Relaxed structures: Bi3Ru on amorphous HfO2

The learned potential PET-MAD made the oxide and the electrode by melting and quenching. DFT then relaxed the atoms toward forces of 0.1 eV/Å.

A periodic stack of oxide and electrode (Bi31Hf42O84Ru10), relaxed in r2SCAN:
167
Lattice="10.5 0 0 0 10.5 0 0 0 27.7877" pbc="T T T"
O 0.187 10.117 0.023
O 8.945 3.119 0.134
Hf 3.919 5.661 0.076
Hf 5.535 0.25 0.236
Hf 2.299 0.303 0.405
O 1.331 2.207 0.947
O 6.763 9.196 0.852
Hf 6.819 7.011 0.95
O 0.089 7.733 1.177
O 4.025 9.976 1.434
O 5.547 5.588 1.496
O 8.942 0.741 1.619
O 3.275 4.443 1.643
O 0.517 4.675 1.637
O 3.357 7.042 1.783
Hf 10.201 9.592 2.027
O 6.043 1.085 2.11
O 1.704 9.818 2.097
O 8.361 6.393 2.263
Hf 1.861 3.333 2.603
Hf 10.336 6.262 2.582
O 6.261 7.687 2.863
Hf 6.799 9.656 2.905
Hf 3.247 8.786 2.964
O 8.663 8.765 3.034
Hf 4.278 5.583 3.092
O 2.828 1.699 3.405
Hf 8.963 1.84 3.411
Hf 4.818 1.696 3.596
O 1.065 7.56 3.635
O 0.224 2.909 3.748
O 5.107 3.718 3.692
O 10.31 0.184 3.778
O 4.971 10.084 3.999
O 7.844 3.323 4.149
O 2.524 4.694 4.124
O 7.67 0.54 4.243
Hf 7.871 7.068 4.243
O 3.977 7.27 4.281
O 9.446 5.633 4.385
O 2.318 9.624 4.721
O 6.271 5.974 5.003
Hf 1.257 0.964 5.076
O 7.074 8.819 5.054
O 5.498 1.814 5.515
Hf 6.204 3.91 5.494
O 9.516 8.06 5.519
Hf 1.091 8.164 5.524
O 9.664 1.743 5.597
Hf 9.424 3.893 5.578
Hf 8.948 10.064 5.651
O 2.245 2.395 6.042
Hf 5.909 10.211 5.972
Hf 2.383 4.348 6.106
Hf 4.444 6.952 6.167
O 0.45 10.036 6.34
O 4.426 4.822 6.397
O 2.427 6.828 6.385
O 0.495 4.62 6.517
O 7.798 4.125 6.64
O 4.824 8.797 6.77
O 7.579 10.466 7.002
Bi 6.286 6.992 9.409
Bi 10.307 1.422 9.539
Bi 0.681 4.293 9.527
Bi 3.292 7.285 9.742
Bi 2.79 0.214 9.758
Bi 3.602 3.914 9.75
Bi 7.98 9.462 9.916
Bi 5.582 0.772 10.804
Ru 1.89 2.347 11.37
Ru 5.28 8.616 11.637
Bi 6.174 5.997 12.305
Bi 0.603 0.169 12.555
Ru 3.337 0.282 12.583
Bi 10.325 3.57 12.614
Bi 2.878 8.033 12.685
Bi 8.061 8.306 12.669
Bi 3.87 3.13 13.004
Bi 6.82 2.237 14.012
Bi 5.584 9.861 14.1
Ru 1.682 2.119 14.227
Bi 1.599 5.157 14.729
Bi 8.259 4.988 15.104
Bi 2.572 10.248 15.348
Bi 9.736 1.591 15.48
Bi 10.294 8.191 15.509
Bi 5.219 6.079 15.568
Bi 3.526 2.51 16.448
Ru 6.108 3.566 16.413
Bi 7.375 8.577 16.51
Ru 10.214 5.758 16.789
Ru 1.131 3.524 16.938
Ru 8.892 3.436 17.385
Ru 7.366 5.88 17.607
Bi 6.957 1.474 17.755
Bi 2.149 5.706 18.147
Bi 5.135 4.582 18.74
Bi 0.235 1.891 18.823
Bi 9.402 7.147 18.934
Bi 5.626 7.611 18.887
Ru 0.062 4.569 19.335
Bi 7.977 4.156 19.794
O 5.929 1.662 20.378
O 8.635 0.11 20.951
O 6.101 9.071 21.301
Hf 4.606 2.692 21.436
O 0.416 5.328 21.382
Hf 6.804 0.351 21.626
O 2.783 1.873 21.626
O 3.278 4.368 21.595
Hf 1.405 3.56 21.683
O 5.192 6.638 21.693
O 7.91 6.698 21.658
Hf 10.232 0.09 22.05
O 1.669 9.878 22.214
O 0.143 2.042 22.303
O 5.6 3.982 22.643
Hf 9.51 6.109 22.565
O 4.976 1.008 22.741
Hf 6.536 7.714 22.693
O 10.045 8.469 22.709
Hf 4.193 5.609 22.983
O 7.438 1.631 23.145
Hf 3.129 0.495 23.2
O 8.97 4.23 23.213
O 2.45 6.503 23.422
Hf 1.485 8.244 23.496
Hf 7.176 3.51 23.738
O 1.232 3.812 23.707
O 7.224 9.594 23.69
O 9.812 0.373 23.957
O 3.248 9.166 24.136
O 8.171 7.114 24.214
O 0.136 6.459 24.301
O 5.167 7.179 24.266
Hf 10.188 2.512 24.371
O 2.816 1.64 24.711
O 3.662 4.53 24.689
Hf 9.106 8.948 24.685
Hf 6.856 0.702 25.01
Hf 1.687 5.282 25.101
O 5.763 2.518 25.153
O 0.684 8.882 25.161
O 7.303 4.783 25.279
O 8.296 2.376 25.353
O 10.188 4.236 25.623
Hf 8.985 5.998 25.818
Hf 4.271 8.247 25.754
Hf 3.877 2.889 25.893
O 5.429 9.976 26.034
O 8.338 10.283 26.042
O 0.253 1.906 26.305
O 2.782 6.788 26.299
O 9.291 7.893 26.459
O 2.345 4.085 26.79
Hf 7.099 3.661 26.92
O 0.454 5.969 26.941
O 2.606 9.221 27.012
Hf 0.84 8.017 27.058
O 5.115 4.12 27.173
Hf 9.162 1.113 27.339
O 6.936 1.525 27.284
O 5.229 7.2 27.272
O 3.874 1.432 27.451
Hf 0.398 3.755 27.541
O 7.829 5.619 27.511

A periodic stack of oxide and electrode (Bi31Hf42O84Ru10), relaxed in r2SCAN:
167
Lattice="10.5 0 0 0 10.5 0 0 0 27.4638" pbc="T T T"
Hf 5.753 2.647 0.01
O 7.116 8.19 0.075
O 9.674 7.478 0.298
O 4.904 0.732 0.356
Hf 7.831 10.077 0.401
O 7.46 1.512 0.743
Hf 2.808 6.979 0.815
O 1.326 5.244 0.876
O 4.084 8.623 0.985
O 4.101 2.916 1.374
O 9.553 9.839 1.531
O 2.553 0.545 1.605
Hf 5.747 7.741 1.643
O 9.776 2.721 1.703
Hf 0.535 0.867 1.836
O 7.151 6.209 1.766
O 6.368 3.557 1.879
O 4.319 6.116 1.9
O 1.615 7.911 2.049
O 6.778 9.482 2.149
Hf 4.348 1.047 2.321
Hf 10.19 7.914 2.334
Hf 0.463 4.295 2.491
Hf 7.835 2.396 2.603
O 9.63 5.882 2.586
Hf 4.468 4.292 2.766
O 1.147 2.355 3.188
O 2.466 4.63 3.308
O 6.286 1.163 3.473
O 0.712 10.149 3.516
Hf 7.713 6.027 3.699
O 3.874 10.124 3.704
O 8.857 0.946 3.775
O 8.651 8.052 3.78
O 3.942 2.405 3.93
O 8.361 3.921 3.933
O 6.099 7.505 3.854
Hf 7.467 9.909 4.056
O 5.797 4.774 4.284
O 0.677 7.491 4.271
Hf 2.235 9.172 4.604
O 0.487 4.492 4.701
O 3.274 7.348 4.718
Hf 2.131 2.906 4.834
Hf 10.339 0.515 5.227
Hf 1.875 5.93 5.237
O 2.238 0.993 5.419
Hf 4.468 0.699 5.451
O 8.754 6.061 5.488
O 6.062 9.796 5.463
Hf 5.03 7.916 5.553
O 8.844 9.718 5.7
Hf 9.094 4.023 5.793
Hf 9.861 7.829 5.779
O 3.111 4.441 5.892
O 10.263 2.357 5.993
O 0.793 9.377 6.053
O 3.659 9.41 6.147
Hf 5.399 4.311 6.193
O 4.885 2.329 6.47
O 7.311 3.906 6.607
O 5.327 6.311 6.605
O 0.754 6.611 6.674
Bi 7.894 7.341 8.638
Bi 6.107 9.713 8.924
Bi 3.289 8.215 9.003
Bi 4.26 2.224 9.42
Bi 0.301 4.754 9.506
Bi 1.918 0.519 9.741
Bi 3.427 5.068 9.91
Bi 0.051 7.73 10.036
Bi 7.065 4.829 10.197
Bi 4.256 9.745 11.385
Bi 9.374 3.358 11.903
Bi 6.61 7.4 12.446
Bi 5.2 4.263 12.854
Bi 9.861 7.06 12.988
Ru 7.789 5.122 13.231
Bi 0.457 10.194 13.321
Bi 3.605 1.461 13.728
Bi 2.747 7.122 13.694
Bi 7.189 1.244 13.826
Bi 1.138 3.234 14.362
Ru 5.37 6.193 14.73
Ru 9 3.132 14.82
Ru 2.598 9.727 14.921
Ru 6.304 3.434 15.203
Bi 5.21 8.841 15.16
Bi 8.903 9.275 15.626
Ru 5.224 0.928 15.781
Ru 0.279 1.015 15.791
Bi 7.921 5.486 15.894
Bi 0.685 6.396 16.223
Bi 3.727 4.65 16.258
Ru 7.97 1.296 16.446
Ru 3.202 7.393 16.44
Ru 0.902 8.996 16.696
Bi 2.712 0.729 17.22
Bi 9.84 3.078 17.415
Bi 5.557 6.904 17.709
Bi 6.061 2.721 17.864
Bi 6.165 10.159 18.087
Bi 9.876 0.095 18.334
Bi 2.399 8.427 18.825
O 2.411 2.076 20.664
O 7.523 9.684 20.923
O 9.328 2.272 20.983
Hf 4.191 1.378 21.184
O 6.161 1.899 21.258
O 5.277 7.366 21.284
O 4.291 10.019 21.509
O 0.729 10.403 21.545
O 5.443 4.348 21.6
Hf 7.955 0.93 21.732
Hf 0.778 1.874 21.693
O 2.708 5.717 21.694
O 0.359 4.212 21.784
O 7.967 5.833 21.791
Hf 8.897 4.157 21.979
Hf 5.967 9.06 21.958
Hf 4.51 5.91 22.329
O 10.128 7.265 22.36
Hf 1.112 5.833 22.792
Hf 0.289 9.118 22.992
O 4.089 1.975 23.075
O 7.878 2.796 23.136
Hf 5.808 3.143 23.067
O 6.647 0.293 23.237
O 9.291 0.363 23.238
O 1.985 7.835 23.22
Hf 8.376 6.857 23.506
O 1.29 1.994 23.627
O 6.698 8.108 23.608
O 4.217 4.325 23.886
O 9.318 4.986 23.856
O 6.579 4.785 24.207
O 1.753 4.74 24.336
O 4.52 6.835 24.336
O 9.339 8.474 24.418
Hf 2.906 2.914 24.636
Hf 7.868 0.711 24.798
O 1.061 9.758 24.798
Hf 2.742 7.688 25.059
Hf 8.154 3.87 25.25
O 9.304 2.222 25.334
O 0.683 6.871 25.342
O 6.684 2.286 25.445
Hf 0.564 1.232 25.511
O 7.677 6.725 25.499
Hf 5.079 5.204 25.635
Hf 6.018 8.229 25.595
O 2.84 1.121 25.672
O 4.133 9.073 25.652
O 6.744 10.057 26.002
O 1.302 3.065 26.139
O 4.31 3.453 26.236
Hf 10.42 8.614 26.166
Hf 0.953 5.025 26.293
O 9.211 10.334 26.264
O 2.938 6.021 26.386
O 9.413 4.86 26.635
O 6.811 4.455 26.818
O 5.402 6.729 26.942
O 1.96 8.457 26.899
Hf 3.095 10.3 27.125
O 0.941 0.364 27.316
Hf 8.019 6.206 27.381

A periodic stack of oxide and electrode (Bi31Hf42O84Ru10), relaxed in r2SCAN:
167
Lattice="10.5 0 0 0 10.5 0 0 0 27.4919" pbc="T T T"
Hf 7.919 7.306 0.049
Hf 2.156 10.344 0.119
O 0.543 1.086 0.244
Hf 0.509 4.824 0.508
O 7.149 3.351 0.632
Hf 5.526 9.867 0.77
O 9.392 6.351 1.107
O 6.805 5.957 1.209
O 4.084 3.083 1.263
O 9.684 3.465 1.283
O 1.434 6.511 1.395
O 7 8.442 1.546
O 3.63 0.417 1.592
Hf 9.693 1.313 1.649
O 3.996 6.484 1.552
Hf 5.917 2.216 1.732
O 9.37 9.704 1.704
O 1.849 4.162 2.045
Hf 0.213 8.133 2.021
O 1.531 9.656 1.999
O 6.812 0.411 2.079
Hf 8.104 4.633 2.076
O 4.745 8.872 2.42
Hf 5.718 7.031 2.575
O 0.842 1.631 2.703
Hf 2.831 2.583 2.954
O 7.485 2.898 3.103
Hf 2.64 5.815 3.073
Hf 3.111 9.583 3.284
Hf 7.875 9.614 3.262
O 4.838 1.919 3.494
O 1.85 7.839 3.546
O 9.304 5.183 3.648
O 6.627 5.411 3.638
O 9.172 0.787 3.712
O 9.524 8.009 3.733
O 3.663 4.197 4.033
O 4.285 6.784 4.15
O 6.94 8.022 4.058
O 2.726 0.832 4.228
Hf 0.546 1.114 4.662
O 1.414 3.046 4.692
O 1.416 5.635 4.734
O 6.871 0.361 4.844
Hf 8.186 6.549 4.825
Hf 7.852 2.14 4.923
O 4.336 9.462 5.174
Hf 4.774 1.05 5.266
O 0.733 9.729 5.292
Hf 5.906 4.686 5.436
Hf 0.889 7.708 5.4
Hf 10.281 4.414 5.5
O 9.71 2.337 5.701
O 8.018 4.403 5.677
O 6.089 2.669 5.797
Hf 2.722 4.005 6.029
O 9.801 6.526 6.038
Hf 4.466 7.523 5.96
O 6.451 6.545 6.093
O 3.559 2.236 6.34
O 2.559 7.575 6.409
O 4.253 5.292 6.459
O 1.034 4.301 7.016
Bi 7.316 1.36 9.008
Bi 0.51 9.137 9.154
Bi 3.589 2.34 9.281
Bi 4.125 9.302 9.258
Bi 0.732 5.683 9.807
Bi 4.177 6.109 10.113
Bi 0.056 1.967 10.333
Bi 7.479 9.031 10.489
Ru 2.27 0.309 10.633
Ru 5.299 0.781 10.78
Ru 2.177 7.874 10.857
Bi 6.671 3.276 11.114
Ru 10.426 9.892 11.696
Ru 8.212 0.891 11.761
Ru 4.963 8.486 11.784
Bi 10.075 7.173 12.159
Bi 3.444 2.258 12.373
Bi 0.888 4.122 12.725
Bi 3.558 6.344 13.006
Bi 2.493 9.45 13.048
Ru 0.156 1.46 13.125
Bi 5.942 0.087 13.294
Bi 6.688 7.034 13.371
Bi 8.443 2.895 13.848
Bi 8.962 9.683 14.082
Bi 5.086 4.151 15.152
Bi 2.045 1.845 15.356
Bi 1.153 6.046 15.45
Ru 9.789 1.336 15.647
Bi 5.425 8.011 16.152
Bi 1.01 9.592 16.302
Bi 8.312 5.557 16.416
Ru 2.753 4.197 16.505
Bi 7.445 1.002 17.119
Ru 5.528 5.42 17.41
Bi 0.157 3.325 17.47
Bi 3.183 6.57 17.919
Bi 7.349 7.504 18.376
Bi 9.982 0.388 18.536
Bi 4.128 3.369 18.649
Bi 7.332 3.819 18.761
O 3.529 4.388 21.013
O 3.199 7.974 21.067
O 0.2 6.78 21.153
O 0.348 3.106 21.332
O 5.779 6.337 21.354
O 0.094 10.193 21.402
O 8.222 8.417 21.751
O 5.793 2.9 21.884
Hf 3.722 6.237 21.862
Hf 0.218 4.971 21.987
O 5.436 9.96 22.006
Hf 10.22 1.427 22.214
Hf 6.748 4.731 22.239
Hf 10.174 8.374 22.206
O 8.266 1.47 22.277
Hf 6.452 8.083 22.343
O 2.713 1.097 22.44
O 8.71 4.971 22.367
Hf 3.231 9.407 22.426
Hf 3.827 3.134 22.63
Hf 6.349 1.126 22.831
O 2.069 5.528 22.936
O 4.421 7.737 23.341
O 1.496 8.831 23.292
O 4.749 4.897 23.355
O 6.956 6.397 23.626
O 4.713 1.794 23.873
O 0.065 4.322 23.943
O 9.989 7.032 23.947
O 0.507 1.665 24.097
O 6.642 9.053 24.169
O 9.543 9.669 24.156
O 7.124 3.979 24.295
O 3.697 9.943 24.419
Hf 2.568 1.127 24.509
O 2.799 3.344 24.557
Hf 8.906 5.324 24.605
O 7.117 1.101 24.734
Hf 1.617 5.131 24.928
Hf 5.784 5.415 25.081
Hf 4.911 8.619 25.195
Hf 0.516 8.441 25.252
O 2.135 7.117 25.356
Hf 8.072 9.89 25.421
O 1.328 10.335 25.64
O 8.944 3.403 25.852
Hf 10.32 1.97 25.968
Hf 7.091 2.575 26.146
O 7.534 5.989 26.091
O 4.69 6.784 26.059
O 5.279 3.765 26.155
O 10.478 5.661 26.166
O 9.19 8.443 26.432
O 3.123 1.369 26.503
O 1.155 3.329 26.628
O 6.493 8.974 26.642
O 8.638 1.003 26.774
Hf 3.475 3.266 26.861
O 2.628 5.137 26.892
O 3.869 9.038 27.101
Hf 2.904 7.108 27.33
O 5.815 1.228 27.391
O 1.242 8.444 27.35

A periodic stack of oxide and electrode (Bi31Hf42O84Ru10), relaxed in r2SCAN:
167
Lattice="10.5 0 0 0 10.5 0 0 0 27.3617" pbc="T T T"
O 9.953 0.65 0.071
Hf 6.122 4.632 0.136
O 9.504 8.624 0.238
O 5.183 0.584 0.291
Hf 3.685 2.199 0.416
Hf 3.644 7.32 0.366
O 1.723 1.656 0.759
Hf 7.834 7.437 0.82
O 9.342 3.131 1.043
O 9.598 6.299 1.185
O 7.666 10.428 1.224
O 1.934 6.662 1.329
O 3.657 9.036 1.52
O 5.97 3.064 1.566
O 4.478 5.876 1.562
Hf 7.781 1.979 1.828
O 7.242 5.569 1.823
O 6.078 7.989 1.777
O 1.164 9.748 1.828
O 3.404 3.603 1.927
Hf 5.551 10.019 1.93
Hf 9.686 9.759 2.134
O 3.87 1.099 2.397
Hf 9.38 4.729 2.365
Hf 2.559 5.356 2.714
O 8.527 8.178 2.678
O 0.781 4.082 2.817
O 9.206 0.951 3.047
O 6.355 1.138 3.183
O 8.135 3.36 3.229
Hf 5.78 6.189 3.155
Hf 2.673 10.145 3.186
Hf 4.76 2.83 3.376
O 4.811 9.681 3.869
O 3.891 6.465 4.004
O 1.596 1.082 4.151
O 5.995 4.417 4.21
O 9.003 5.647 4.234
O 10.215 9.285 4.215
O 1.36 6.098 4.316
O 3.114 3.973 4.384
Hf 1.264 2.981 4.473
Hf 8.334 8.012 4.624
O 6.383 7.411 4.666
O 2.56 8.938 4.915
Hf 9.37 0.716 5.12
O 4.679 1.936 5.141
O 9.849 2.735 5.068
O 7.79 9.847 5.084
Hf 5.988 0.508 5.219
Hf 7.836 3.709 5.191
Hf 4.531 8.241 5.439
O 7.561 1.799 5.754
Hf 2.749 5.641 5.768
Hf 10.25 5.629 5.931
Hf 0.805 8.721 5.955
O 9.554 7.568 6.121
O 1.246 4.2 6.171
O 5.26 9.679 6.502
O 0.007 10.422 6.543
O 8.655 4.712 6.659
O 1.335 6.811 6.74
O 4.088 6.792 6.663
Bi 2.288 2.067 8.438
Bi 8.244 8.854 8.905
Bi 2.578 9.23 8.88
Bi 3.728 4.739 9.026
Bi 0.287 7.287 9.966
Bi 0.231 3.35 10.196
Bi 7.918 0.941 10.415
Bi 4.479 7.706 10.823
Bi 0.957 0.408 10.993
Ru 2.909 2.673 11.074
Bi 4.586 0.477 11.213
Bi 5.501 3.662 11.158
Bi 7.594 7.096 11.198
Bi 2.594 5.375 11.827
Bi 10.363 7.855 12.947
Bi 8.964 1.1 13.36
Bi 1.78 2.563 13.724
Ru 0.843 10.35 13.758
Ru 3.743 0.78 13.924
Bi 3.079 8.715 14.025
Bi 5.695 6.246 14.231
Bi 6.263 9.836 14.412
Bi 5.638 2.762 14.647
Bi 9.112 3.798 14.806
Bi 2.487 5.378 15.197
Ru 7.853 1.319 15.883
Ru 0.293 1.81 15.94
Ru 2.283 0.054 15.961
Ru 3.142 2.576 16.125
Bi 9.99 9.757 16.117
Ru 5.339 8.019 16.27
Ru 4.876 0.497 16.438
Ru 4.907 4.909 16.438
Bi 7.578 6.196 16.69
Bi 9.095 2.804 17.828
Bi 6.962 9.877 17.752
Bi 5.801 2.642 17.857
Bi 3.467 9.124 17.901
Bi 2.579 4.624 18.032
Bi 1.788 1.559 18.211
Bi 5.314 6.44 18.589
O 9.333 1.449 19.963
O 0.564 9.012 20.621
Hf 0.249 0.383 20.97
O 8.251 4.216 21.087
O 6.186 2.297 21.36
Hf 8.173 2.327 21.412
O 1.841 6.043 21.409
O 3.431 4.161 21.587
O 3.999 8.168 21.578
O 6.616 9.686 21.644
O 5.965 5.857 21.762
Hf 4.064 6.207 21.831
Hf 0.416 7.401 21.823
O 8.847 7.6 21.833
O 3.699 0.886 22.049
O 9.165 0.144 22.149
O 10.499 2.683 22.253
Hf 7.887 5.72 22.338
Hf 4.586 2.709 22.397
Hf 1.398 4.207 22.402
Hf 4.804 9.73 22.398
O 10.121 5.501 22.697
O 1.136 0.501 22.825
Hf 7.914 9.07 22.953
O 8.021 2.011 23.464
O 1.147 8.053 23.464
O 2.728 2.904 23.675
O 3.862 6.431 23.847
O 7.365 7.203 23.809
Hf 9.958 1.256 23.855
O 5.213 3.911 23.95
Hf 2.642 0.95 24.105
O 7.97 4.608 24.059
O 6.04 9.243 24.124
O 3.475 9.563 24.076
O 4.962 1.329 24.221
O 1.482 4.903 24.243
O 9.001 10.002 24.599
Hf 2.607 7.822 24.717
Hf 6.765 2.864 24.834
Hf 9.897 4.999 24.755
O 9.935 2.882 25.178
Hf 3.433 4.524 25.242
O 0.924 0.858 25.338
Hf 6.123 7.28 25.341
O 9.959 6.851 25.406
Hf 5.182 10.402 25.688
O 7.011 0.978 25.851
O 4.43 8.37 26.1
O 3.222 0.608 26.195
O 2.476 6.286 26.178
O 4.889 5.819 26.264
O 4.822 3.31 26.464
O 2.354 3.365 26.497
O 7.432 3.587 26.537
O 1.719 8.528 26.525
Hf 8.392 10.173 26.489
O 6.965 8.741 26.574
O 0.182 4.811 26.747
O 7.266 6.245 26.672
Hf 0.359 2.837 26.98
Hf 0.446 6.819 27.095
Hf 1.414 10.433 27.142

A periodic stack of oxide and electrode (Bi31Hf42O84Ru10), relaxed in r2SCAN:
167
Lattice="10.5 0 0 0 10.5 0 0 0 27.8354" pbc="T T T"
Hf 6.551 3.857 0.038
Hf 1.736 1.286 0.195
O 8.426 5.102 0.494
Hf 0.454 8.477 0.527
Hf 8.378 1.03 0.681
O 10.272 1.922 0.728
O 6.405 1.967 1.072
O 1.815 9.959 1.101
O 0.439 4.51 1.323
O 9.582 9.778 1.273
O 2.035 7.536 1.496
O 7.434 7.184 1.631
O 2.922 5.178 1.716
O 4.543 9.464 1.723
O 7.24 10.063 1.841
O 6.268 4.555 1.968
O 10.127 7.241 1.977
O 1.91 2.129 2.123
O 8.457 2.972 2.224
Hf 8.104 5.317 2.547
Hf 10.457 2.985 2.635
Hf 1.303 5.924 2.595
Hf 8.578 8.546 2.688
Hf 2.821 8.983 2.708
Hf 6.258 2.786 3.01
O 4.635 1.288 3.077
Hf 5.834 10.167 3.253
O 9.986 4.911 3.565
O 2.027 0.005 3.802
Hf 2.919 2.078 3.803
O 1.734 3.883 4.025
O 8.348 6.736 3.981
O 1.994 7.43 4.032
O 7.022 1.279 4.166
O 9.966 1.832 4.217
O 4.628 3.423 4.236
O 4.413 8.937 4.189
O 7.061 8.893 4.302
O 9.672 9.332 4.256
O 7.528 4.083 4.389
Hf 0.436 0.243 5.096
Hf 9.165 5.587 5.437
O 1.853 1.815 5.6
Hf 8.203 2.294 5.567
O 5.75 6.018 5.728
Hf 5.257 7.912 5.74
Hf 8.319 9.036 5.94
Hf 1.389 3.783 6.005
Hf 5.164 4.167 5.971
O 0.723 5.783 5.975
Hf 1.719 7.555 5.982
O 9.656 3.685 6.204
O 8.987 0.475 6.282
O 0.923 9.276 6.38
O 9.036 7.28 6.497
O 6.577 2.897 6.593
O 3.242 4.191 6.58
O 3.524 7.668 6.652
O 6.537 8.886 6.838
Bi 0.825 2.265 9.029
Bi 10.441 9.762 9.317
Bi 4.653 10.086 9.373
Bi 7.216 4.841 9.542
Bi 4.006 2.589 9.636
Bi 7.34 1.819 9.772
Ru 2.228 0.382 10.609
Bi 2.045 8.088 10.63
Bi 10.049 4.225 10.998
Ru 9.944 1.268 11.171
Ru 5.802 3.36 11.699
Bi 8.361 9.584 11.809
Bi 3.895 5.562 11.997
Bi 4.758 0.764 12.179
Bi 6.953 5.84 12.356
Ru 0.521 9.496 12.466
Bi 8.091 2.447 12.841
Bi 1.47 1.541 12.865
Bi 9.946 7.051 13.647
Bi 2.984 8.545 14.064
Bi 1.678 4.798 14.194
Bi 5.04 3.606 14.466
Ru 0.205 9.485 14.826
Ru 3.972 6.18 14.954
Bi 7.961 10.171 15.117
Bi 6.633 6.668 15.644
Ru 1.26 7.163 15.743
Bi 4.655 0.57 15.787
Bi 7.979 3.74 15.753
Ru 9.105 7.93 16.192
Bi 1.136 1.845 16.289
Ru 2.17 9.796 16.372
Bi 2.76 5.198 17.203
Ru 9.776 10.485 17.164
Bi 9.874 5.602 17.378
Bi 4.144 7.964 17.398
Bi 7.598 1.748 18.06
Bi 0.688 8.441 18.214
Bi 7.715 8.896 18.281
Bi 3.196 0.996 18.455
Bi 10.481 1.612 19.198
O 7.699 5.237 20.419
O 3.084 2.028 21.214
O 0.86 6.24 21.292
Hf 7.575 6.922 21.37
O 5.634 7.23 21.461
O 9.215 8.188 21.554
Hf 2.398 0.237 21.739
O 7.992 1.555 21.652
O 9.855 3.751 21.689
O 2.682 8.675 21.689
O 0.401 10.155 21.695
Hf 7.91 3.702 21.776
O 4.492 10.402 21.83
O 5.788 3.011 21.911
Hf 0.728 8.044 21.965
O 6.954 9.61 21.962
Hf 0.966 4.584 22.343
Hf 6.161 0.973 22.446
O 3.108 4.922 22.417
Hf 4.717 8.531 22.527
Hf 8.873 10.179 22.511
Hf 3.882 3.066 22.654
O 7.814 5.781 22.936
O 1.671 2.788 23.159
O 2.237 0.178 23.749
O 7.958 3.474 23.825
O 9.764 1.075 23.896
O 4.738 1.633 23.893
O 0.83 8.08 23.982
O 7.318 0.631 24.081
O 1.06 5.489 24.142
O 3.481 7.703 24.146
O 8.862 9.037 24.145
O 5.265 5.834 24.299
O 5.65 8.921 24.321
Hf 3.186 5.587 24.351
Hf 0.924 1.685 24.607
O 3.539 3.664 24.82
Hf 7.163 5.2 24.752
Hf 2.225 9.164 25.153
Hf 8.292 2.066 25.255
O 7.259 7.279 25.357
Hf 7.4 9.459 25.356
Hf 0.004 6.799 25.511
O 10.161 2.889 25.611
O 6.433 3.305 25.717
Hf 5.122 7.408 25.718
Hf 4.698 2.259 25.854
O 8.957 5.407 25.858
O 1.347 0.366 26.177
O 5.932 0.637 26.284
O 3.52 6.147 26.332
O 3.837 8.995 26.43
O 1.269 8.105 26.505
O 8.455 0.319 26.622
O 0.877 5.58 26.847
O 6.223 5.679 26.868
O 9.398 7.859 26.997
O 1.716 3.149 27.179
O 6.315 8.563 27.158
O 8.258 2.808 27.252
Hf 10.091 4.027 27.318
O 3.67 1.153 27.371
O 4.523 3.655 27.488
Hf 7.73 6.894 27.482
Hf 4.939 10.081 27.65
Hf 2.826 4.773 27.663
